Relaxed point defects in TiHf2Si2 (P4/mbm)

Each is one defect in a periodic cell, named by the atoms that it adds and removes. Nearby atoms may have rearranged, and its site needn't be the most stable one. Unless it was free, the lattice is the bulk crystal's, which may come from another functional.

One Hf vacancy (Hf23Si24Ti12), relaxed in r2SCAN:
59
Lattice="-6.8008 6.8008 0 0 -6.8008 7.4229 13.6016 -6.8008 14.8458" pbc="T T T"
Hf -5.617 4.584 1.848
Si 2.543 -0.858 3.711
Ti 0.004 0.006 3.701
Si -2.531 0.869 3.698
Ti -3.394 3.404 3.701
Hf 1.19 -2.21 5.545
Hf -2.207 -1.184 5.568
Hf -4.584 1.193 5.568
Hf -1.173 2.228 5.557
Ti 0.005 -6.794 7.422
Si 0.863 -4.24 7.42
Ti -3.393 -3.396 7.422
Ti 3.399 -3.4 7.436
Si -0.84 -2.537 7.42
Si 5.943 -2.544 7.428
Si -4.256 -0.856 7.411
Ti 0.001 -0.001 7.436
Si -2.54 0.861 7.414
Si 0.856 2.543 7.428
Si 2.493 -0.908 7.498
Hf 2.212 -5.624 9.276
Hf 5.612 -4.59 9.285
Hf -1.142 -4.542 9.28
Hf -2.224 -1.189 9.276
Hf 4.591 -1.173 9.281
Hf 2.227 1.191 9.281
Ti 6.802 -6.799 11.134
Si 4.255 -5.947 11.145
Si 7.656 -4.26 11.139
Si 0.871 -4.236 11.137
Ti 3.402 -3.399 11.134
Si -0.836 -2.529 11.137
Si 5.941 -2.546 11.139
Si 2.495 -0.906 11.063
Si 4.242 0.841 11.15
Hf 4.57 -7.998 12.998
Hf 2.203 -5.631 12.998
Hf 9.02 -5.632 12.983
Hf 5.615 -4.586 13.003
Hf 1.193 -2.208 13.01
Hf 7.982 -2.219 12.991
Hf 4.569 -1.182 12.983
Si 4.235 -5.967 14.834
Si 7.661 -4.259 14.843
Si 5.943 -2.54 14.843
Si 9.348 -7.654 14.852
Ti 6.8 -6.8 14.85
Si 11.071 -5.93 14.854
Ti 3.402 -3.402 14.85
Hf 7.986 -9.016 16.707
Hf 11.389 -7.975 16.702
Hf 9.027 -5.613 16.702
Hf 5.602 -4.6 16.696
Ti 10.201 -10.203 18.555
Si 12.746 -9.343 18.55
Si 9.348 -7.654 18.56
Ti 6.799 -6.801 18.555
Si 7.659 -4.256 18.55
Hf 12.427 -11.376 20.41

One Ti vacancy (Hf24Si24Ti11, net moment 2.6 μB), relaxed in r2SCAN:
59
Lattice="-6.8008 6.8008 0 0 -6.8008 7.4229 13.6016 -6.8008 14.8458" pbc="T T T"
Ti -3.4 3.4 0
Hf -5.633 4.606 1.845
Si -0.86 -2.546 3.721
Si 2.536 -0.864 3.716
Si -2.547 0.86 3.72
Ti -3.404 3.397 3.702
Ti -0.003 -0.002 3.829
Hf 1.184 -2.225 5.574
Hf -2.22 -1.189 5.575
Hf -4.604 1.171 5.575
Hf -1.192 2.217 5.578
Si 0.863 -4.23 7.428
Ti 3.396 -3.408 7.429
Si -0.846 -2.543 7.427
Si 5.941 -2.548 7.424
Si -4.225 -0.868 7.425
Si 2.543 -0.856 7.425
Ti 0.004 0.004 7.416
Si -2.544 0.847 7.428
Hf 2.199 -5.631 9.274
Hf -1.174 -4.602 9.273
Hf 5.616 -4.589 9.277
Hf 1.182 -2.218 9.282
Hf -2.214 -1.188 9.279
Hf 4.578 -1.183 9.274
Hf 2.217 1.186 9.278
Ti 6.801 -6.801 11.134
Si 4.249 -5.946 11.131
Si 0.86 -4.264 11.142
Si 7.661 -4.246 11.136
Ti 3.4 -3.4 11.134
Si -0.86 -2.555 11.132
Si 5.941 -2.537 11.127
Si 2.552 -0.855 11.138
Hf 4.583 -7.987 12.991
Hf 2.223 -5.618 12.995
Hf 9.015 -5.612 12.99
Hf 5.619 -4.583 12.986
Hf 1.184 -2.212 12.992
Hf 7.974 -2.198 12.995
Hf 4.601 -1.169 12.995
Si 9.345 -7.648 14.84
Si 4.258 -5.945 14.844
Si 11.025 -5.933 14.843
Si 0.859 -4.253 14.845
Si 7.647 -4.258 14.842
Ti 3.405 -3.393 14.84
Si 5.937 -2.571 14.841
Ti 6.797 -6.805 14.853
Hf 7.993 -9.018 16.691
Hf 11.405 -7.972 16.694
Hf 9.021 -5.612 16.694
Hf 5.617 -4.576 16.695
Ti 6.804 -6.799 18.44
Si 9.348 -7.66 18.549
Si 7.66 -4.255 18.548
Ti 10.205 -10.198 18.567
Si 4.264 -5.937 18.553
Hf 12.434 -11.406 20.424

One Si vacancy (Hf24Si23Ti12), relaxed in r2SCAN:
59
Lattice="-6.8008 6.8008 0 0 -6.8008 7.4229 13.6016 -6.8008 14.8458" pbc="T T T"
Ti 0.002 0.001 0.005
Ti -3.399 3.402 0.005
Hf -5.613 4.589 1.866
Si 2.544 -0.856 3.745
Ti -0.001 -0.004 3.726
Si -2.543 0.857 3.714
Ti -3.404 3.4 3.726
Hf 1.169 -2.232 5.566
Hf -2.22 -1.186 5.573
Hf -4.586 1.18 5.573
Hf -1.186 2.215 5.57
Si 0.86 -4.246 7.427
Ti 3.384 -3.412 7.422
Si -0.846 -2.541 7.427
Si 5.922 -2.543 7.421
Si -4.263 -0.863 7.427
Ti -0.012 -0.016 7.424
Si -2.545 0.854 7.425
Si 0.857 2.521 7.421
Hf 2.219 -5.619 9.283
Hf -1.182 -4.583 9.282
Hf 5.616 -4.584 9.273
Hf 1.168 -2.233 9.288
Hf -2.219 -1.182 9.284
Hf 4.59 -1.171 9.276
Hf 2.23 1.191 9.275
Si 4.266 -5.935 11.136
Si 0.861 -4.259 11.141
Si 7.662 -4.26 11.127
Ti 3.396 -3.402 11.133
Si -0.858 -2.539 11.141
Si 5.941 -2.539 11.128
Si 2.544 -0.856 11.106
Ti -0.001 -0.004 11.133
Hf 4.591 -7.97 12.993
Hf 2.231 -5.609 12.992
Hf 9.024 -5.617 12.983
Hf 5.618 -4.583 13.004
Hf 1.181 -2.219 12.991
Hf 7.986 -2.215 12.985
Hf 4.585 -1.177 12.983
Si 9.347 -7.655 14.84
Ti 6.808 -6.802 14.841
Si 4.228 -5.974 14.845
Si 11.063 -5.939 14.845
Si 7.664 -4.254 14.844
Ti 3.399 -3.394 14.841
Si 5.948 -2.537 14.844
Hf 7.979 -9.023 16.687
Hf 11.384 -7.98 16.698
Hf 9.022 -5.618 16.698
Hf 5.62 -4.582 16.687
Ti 10.201 -10.204 18.542
Ti 6.798 -6.802 18.543
Si 12.744 -9.346 18.557
Si 9.342 -7.66 18.552
Si 4.267 -5.934 18.553
Si 7.657 -4.259 18.557
Hf 12.421 -11.382 20.418
